Relaxed surfaces of SrGaY3S3 (Pm-3m)

Miller indices refer to the conventional cell with roughly a = 5.8 Å. A slab's termination, or an adsorbate's site, needn't be the most stable one. Unless it was free, the lattice is the bulk crystal's, which may come from another functional.

A (100) slab (3 Ga, 9 S, 3 Sr and 9 Y atoms), relaxed in r2SCAN with the first 8 atoms held:
24
Lattice="5.7547 0 0 0 5.7547 0 0 0 29.7868" pbc="T T F"
S 0 0 13.455
Y 2.877 0 13.455
Y 0 2.877 13.455
Ga 2.877 2.877 13.455
Sr 0 0 16.332
S 2.877 0 16.332
S 0 2.877 16.332
Y 2.877 2.877 16.332
S 0 0 7.589
Ga 2.877 2.877 7.715
Y 2.877 0 7.828
Y 0 2.877 7.828
Sr 0 0 10.539
S 2.877 0 10.607
S 0 2.877 10.607
Y 2.877 2.877 10.582
Y 2.877 0 19.196
Y 0 2.877 19.196
Ga 2.877 2.877 19.187
S 0 0 19.255
Y 2.877 2.877 21.893
S 2.877 0 22.137
S 0 2.877 22.137
Sr 0 0 22.154

A (100) slab (2 Ga, 6 S, 2 Sr and 6 Y atoms), relaxed in RPBE with the first 8 atoms held:
16
Lattice="5.8187 0 0 0 5.8187 0 0 0 24.1281" pbc="T T F"
Sr 0 0 6.425
S 2.909 0 6.38
S 0 2.909 6.38
Y 2.909 2.909 6.631
S 0 0 9.359
Y 2.909 0 9.359
Y 0 2.909 9.359
Ga 2.909 2.909 9.359
S 2.909 0 12.222
S 0 2.909 12.222
Sr 0 0 12.313
Y 2.909 2.909 12.277
Y 2.909 0 15.018
Y 0 2.909 15.018
Ga 2.909 2.909 15.188
S 0 0 15.3

A (100) slab (2 Ga, 6 S, 2 Sr and 6 Y atoms), relaxed in RPBE with the first 8 atoms held:
16
Lattice="5.8187 0 0 0 5.8187 0 0 0 24.1281" pbc="T T F"
S 0 0 6.338
Ga 2.909 2.909 6.429
Y 2.909 0 6.59
Y 0 2.909 6.59
Sr 0 0 9.359
S 2.909 0 9.359
S 0 2.909 9.359
Y 2.909 2.909 9.359
Ga 2.909 2.909 12.23
S 0 0 12.312
Y 2.909 0 12.269
Y 0 2.909 12.269
Y 2.909 2.909 14.971
Sr 0 0 15.23
S 2.909 0 15.244
S 0 2.909 15.244

A (100) slab with N added as an adsorbate (2 Ga, 1 N, 6 S, 2 Sr and 6 Y atoms), relaxed in RPBE with the first 8 atoms held:
17
Lattice="5.8187 0 0 0 5.8187 0 0 0 24.1281" pbc="T T F"
Sr 0 0 6.425
S 2.909 0 6.38
S 0 2.909 6.38
Y 2.909 2.909 6.631
S 0 0 9.359
Y 2.909 0 9.359
Y 0 2.909 9.359
Ga 2.909 2.909 9.359
S 2.958 0.028 12.247
Y 2.925 2.894 12.244
S 5.791 2.86 12.247
Sr 0.05 5.768 12.311
Y 2.975 0.171 15.127
Y 5.648 2.844 15.127
S 0.214 5.605 15.211
Ga 2.751 3.068 15.263
N 3.957 1.862 16.065
